Relaxed structures: BaPbNCl

Hydrostatic pressure was applied to BaPbNCl. The atoms and the lattice relaxed at each pressure.

BaPbNCl (Pmm2), unstable to distortion according to a learned potential, relaxed in r2SCAN (our DFT code):
{"group": "Pmm2", "cell": {"a": 3.801, "b": 5.68, "c": 5.063}, "sites": [["Ba", "1a", 0, 0, 0.5523], ["Cl", "1c", 0.5, 0, 0.0532], ["N", "1b", 0, 0.5, 0.6833], ["Pb", "1d", 0.5, 0.5, 0.9474]]}

BaPbNCl (Pmm2), unstable to distortion according to a learned potential, relaxed in PBEsol (our DFT code):
{"group": "Pmm2", "cell": {"a": 3.791, "b": 5.626, "c": 4.933}, "sites": [["Ba", "1a", 0, 0, 0.5529], ["Cl", "1c", 0.5, 0, 0.054], ["N", "1b", 0, 0.5, 0.6802], ["Pb", "1d", 0.5, 0.5, 0.949]]}

BaPbNCl (Pmm2), unstable to distortion according to a learned potential, relaxed in vdW-DF3-opt1 (Quantum ESPRESSO):
{"group": "Pmm2", "cell": {"a": 3.796, "b": 5.651, "c": 4.945}, "sites": [["Ba", "1a", 0, 0, 0.552], ["Cl", "1c", 0.5, 0, 0.0544], ["N", "1b", 0, 0.5, 0.679], ["Pb", "1d", 0.5, 0.5, 0.9508]]}

BaPbNCl (Pmm2), unstable to distortion according to a learned potential, relaxed in HSE06 (our DFT code):
{"group": "Pmm2", "cell": {"a": 3.821, "b": 5.646, "c": 5.088}, "sites": [["Ba", "1a", 0, 0, 0.5547], ["Cl", "1c", 0.5, 0, 0.0561], ["N", "1b", 0, 0.5, 0.6832], ["Pb", "1d", 0.5, 0.5, 0.9421]]}

BaPbNCl (Pmm2), at 1.5 GPa, relaxed in r2SCAN (our DFT code):
{"group": "Pmm2", "cell": {"a": 3.75, "b": 5.628, "c": 4.98}, "sites": [["Ba", "1a", 0, 0, 0.548], ["Cl", "1c", 0.5, 0, 0.0483], ["N", "1b", 0, 0.5, 0.6841], ["Pb", "1d", 0.5, 0.5, 0.9559]]}

BaPbNCl (Pmm2), at 1.5 GPa, relaxed in PBEsol (our DFT code):
{"group": "Pmm2", "cell": {"a": 3.74, "b": 5.579, "c": 4.848}, "sites": [["Ba", "1a", 0, 0, 0.5485], ["Cl", "1c", 0.5, 0, 0.0489], ["N", "1b", 0, 0.5, 0.6807], ["Pb", "1d", 0.5, 0.5, 0.9581]]}

BaPbNCl (Pmm2), at 1.5 GPa, relaxed in vdW-DF3-opt1 (Quantum ESPRESSO):
{"group": "Pmm2", "cell": {"a": 3.748, "b": 5.603, "c": 4.866}, "sites": [["Ba", "1a", 0, 0, 0.5476], ["Cl", "1c", 0.5, 0, 0.0491], ["N", "1b", 0, 0.5, 0.6798], ["Pb", "1d", 0.5, 0.5, 0.9596]]}

BaPbNCl (Pmm2), at 1.5 GPa, relaxed in HSE06 (our DFT code):
{"group": "Pmm2", "cell": {"a": 3.762, "b": 5.6, "c": 4.999}, "sites": [["Ba", "1a", 0, 0, 0.5506], ["Cl", "1c", 0.5, 0, 0.0511], ["N", "1b", 0, 0.5, 0.6838], ["Pb", "1d", 0.5, 0.5, 0.9507]]}

BaPbNCl (Pmm2), at 3 GPa, relaxed in r2SCAN (our DFT code):
{"group": "Pmm2", "cell": {"a": 3.708, "b": 5.581, "c": 4.911}, "sites": [["Ba", "1a", 0, 0, 0.544], ["Cl", "1c", 0.5, 0, 0.0438], ["N", "1b", 0, 0.5, 0.6853], ["Pb", "1d", 0.5, 0.5, 0.9632]]}

BaPbNCl (Pmm2), at 3 GPa, relaxed in PBEsol (our DFT code):
{"group": "Pmm2", "cell": {"a": 3.701, "b": 5.534, "c": 4.78}, "sites": [["Ba", "1a", 0, 0, 0.5444], ["Cl", "1c", 0.5, 0, 0.0447], ["N", "1b", 0, 0.5, 0.6815], ["Pb", "1d", 0.5, 0.5, 0.9656]]}

BaPbNCl (Pmm2), at 3 GPa, relaxed in vdW-DF3-opt1 (Quantum ESPRESSO):
{"group": "Pmm2", "cell": {"a": 3.71, "b": 5.558, "c": 4.801}, "sites": [["Ba", "1a", 0, 0, 0.5438], ["Cl", "1c", 0.5, 0, 0.0447], ["N", "1b", 0, 0.5, 0.6808], ["Pb", "1d", 0.5, 0.5, 0.9669]]}

BaPbNCl (Pmm2), at 3 GPa, relaxed in HSE06 (our DFT code):
{"group": "Pmm2", "cell": {"a": 3.71, "b": 5.557, "c": 4.93}, "sites": [["Ba", "1a", 0, 0, 0.5466], ["Cl", "1c", 0.5, 0, 0.0464], ["N", "1b", 0, 0.5, 0.6848], ["Pb", "1d", 0.5, 0.5, 0.9584]]}

BaPbNCl (Pmm2), at 4.5 GPa, relaxed in r2SCAN (our DFT code):
{"group": "Pmm2", "cell": {"a": 3.673, "b": 5.537, "c": 4.853}, "sites": [["Ba", "1a", 0, 0, 0.5402], ["Cl", "1c", 0.5, 0, 0.0394], ["N", "1b", 0, 0.5, 0.6868], ["Pb", "1d", 0.5, 0.5, 0.9698]]}

BaPbNCl (Pmm2), at 4.5 GPa, relaxed in PBEsol (our DFT code):
{"group": "Pmm2", "cell": {"a": 3.668, "b": 5.494, "c": 4.719}, "sites": [["Ba", "1a", 0, 0, 0.5404], ["Cl", "1c", 0.5, 0, 0.04], ["N", "1b", 0, 0.5, 0.683], ["Pb", "1d", 0.5, 0.5, 0.9727]]}

BaPbNCl (Pmm2), at 4.5 GPa, relaxed in vdW-DF3-opt1 (Quantum ESPRESSO):
{"group": "Pmm2", "cell": {"a": 3.676, "b": 5.516, "c": 4.746}, "sites": [["Ba", "1a", 0, 0, 0.54], ["Cl", "1c", 0.5, 0, 0.0404], ["N", "1b", 0, 0.5, 0.6822], ["Pb", "1d", 0.5, 0.5, 0.9735]]}

BaPbNCl (Pmm2), at 4.5 GPa, relaxed in HSE06 (our DFT code):
{"group": "Pmm2", "cell": {"a": 3.668, "b": 5.516, "c": 4.87}, "sites": [["Ba", "1a", 0, 0, 0.5428], ["Cl", "1c", 0.5, 0, 0.042], ["N", "1b", 0, 0.5, 0.6862], ["Pb", "1d", 0.5, 0.5, 0.9652]]}

BaPbNCl (Pmm2), at 6 GPa, relaxed in r2SCAN (our DFT code):
{"group": "Pmm2", "cell": {"a": 3.641, "b": 5.497, "c": 4.803}, "sites": [["Ba", "1a", 0, 0, 0.5364], ["Cl", "1c", 0.5, 0, 0.0349], ["N", "1b", 0, 0.5, 0.6887], ["Pb", "1d", 0.5, 0.5, 0.9762]]}

BaPbNCl (Pmm2), at 6 GPa, relaxed in PBEsol (our DFT code):
{"group": "Pmm2", "cell": {"a": 3.638, "b": 5.456, "c": 4.667}, "sites": [["Ba", "1a", 0, 0, 0.5364], ["Cl", "1c", 0.5, 0, 0.0352], ["N", "1b", 0, 0.5, 0.685], ["Pb", "1d", 0.5, 0.5, 0.9796]]}

BaPbNCl (Pmm2), at 6 GPa, relaxed in vdW-DF3-opt1 (Quantum ESPRESSO):
{"group": "Pmm2", "cell": {"a": 3.647, "b": 5.478, "c": 4.698}, "sites": [["Ba", "1a", 0, 0, 0.5363], ["Cl", "1c", 0.5, 0, 0.0361], ["N", "1b", 0, 0.5, 0.684], ["Pb", "1d", 0.5, 0.5, 0.9798]]}

BaPbNCl (Pmm2), at 6 GPa, relaxed in HSE06 (our DFT code):
{"group": "Pmm2", "cell": {"a": 3.633, "b": 5.478, "c": 4.817}, "sites": [["Ba", "1a", 0, 0, 0.5391], ["Cl", "1c", 0.5, 0, 0.0378], ["N", "1b", 0, 0.5, 0.6879], ["Pb", "1d", 0.5, 0.5, 0.9714]]}
